Relaxed structures: Pnma HfSi(001) on Pnma ZrGe(001)

1 cell of HfSi(001) on 1 of ZrGe(001), with [010] along [010]; the film is strained by +3.8% and +3.3% in the plane and −1.7% along its normal. The learned potential PET-MAD placed the film on the substrate, for up to three pairs of terminations. DFT then relaxed up to 6 Å on each side of the interface, with the rest of the substrate held and the rest of the film rigid, and the same atoms of each slab alone.

The interface (10 Ge, 10 Hf, 10 Si and 10 Zr atoms), relaxed in r2SCAN+rVV10:
40
Lattice="3.9027 0 0 0 7.0806 0 0 0 38.4" pbc="T T F"
Ge 2.931 0.283 6.833
Zr 0.978 2.118 6.907
Ge 2.933 3.96 7.433
Zr 0.979 5.829 8.008
Zr 2.929 1.296 9.447
Ge 0.976 3.258 9.492
Ge 0.979 6.761 10.595
Zr 2.93 4.811 10.695
Zr 0.976 2.291 12.112
Ge 2.927 0.342 12.226
Ge 2.927 3.882 13.284
Zr 0.976 5.831 13.398
Zr 2.925 1.223 14.815
Ge 0.974 3.187 14.948
Ge 0.973 6.725 15.985
Zr 2.924 4.768 16.12
Zr 0.972 2.301 17.527
Ge 2.923 0.341 17.642
Ge 2.923 3.867 18.696
Zr 0.971 5.845 18.833
Hf 2.921 1.268 20.198
Si 0.97 3.236 20.281
Hf 2.921 4.839 21.423
Si 0.97 6.802 21.358
Si 2.921 0.29 22.817
Hf 0.969 2.264 22.767
Si 2.92 3.839 23.917
Hf 0.969 5.802 23.989
Hf 2.921 1.299 25.31
Si 0.969 3.273 25.384
Si 0.97 6.814 26.487
Hf 2.92 4.841 26.56
Si 2.92 0.303 27.926
Hf 0.969 2.271 27.898
Si 2.918 3.821 29.08
Hf 0.967 5.784 29.082
Hf 2.92 1.242 30.448
Si 0.972 3.26 30.634
Hf 2.92 5.053 31.519
Si 0.969 6.845 31.609

The slab of Pnma ZrGe(001) alone (10 Ge and 10 Zr atoms), relaxed in r2SCAN+rVV10:
20
Lattice="3.9027 0 0 0 7.0806 0 0 0 25.6" pbc="T T F"
Ge 2.931 0.283 6.875
Zr 0.978 2.118 6.949
Ge 2.933 3.96 7.476
Zr 0.979 5.829 8.05
Zr 2.929 1.296 9.49
Ge 0.976 3.258 9.535
Ge 0.979 6.761 10.638
Zr 2.93 4.811 10.738
Zr 0.976 2.291 12.154
Ge 2.927 0.342 12.269
Ge 2.927 3.882 13.326
Zr 0.976 5.831 13.441
Zr 2.925 1.234 14.917
Ge 0.974 3.2 14.975
Ge 0.974 6.748 16.044
Zr 2.925 4.82 16.137
Zr 0.973 2.307 17.539
Ge 2.924 0.396 18.015
Zr 0.973 5.635 18.674
Ge 2.924 3.79 18.786

The strained slab of Pnma HfSi(001) alone (10 Hf and 10 Si atoms), relaxed in r2SCAN+rVV10:
20
Lattice="3.9027 0 0 0 7.0806 0 0 0 25.6" pbc="T T F"
Si 0.964 3.317 7.128
Hf 2.915 1.54 7.227
Si 0.964 6.846 8.089
Hf 2.915 4.803 8.306
Si 2.916 0.29 9.681
Hf 0.964 2.22 9.665
Si 2.916 3.853 10.801
Hf 0.964 5.806 10.803
Hf 2.916 1.304 12.174
Si 0.965 3.278 12.249
Hf 2.916 4.845 13.425
Si 0.965 6.819 13.351
Si 2.915 0.307 14.791
Hf 0.965 2.275 14.763
Si 2.914 3.825 15.945
Hf 0.962 5.788 15.947
Hf 2.916 1.246 17.313
Si 0.967 3.264 17.499
Hf 2.915 5.057 18.384
Si 0.964 6.849 18.474
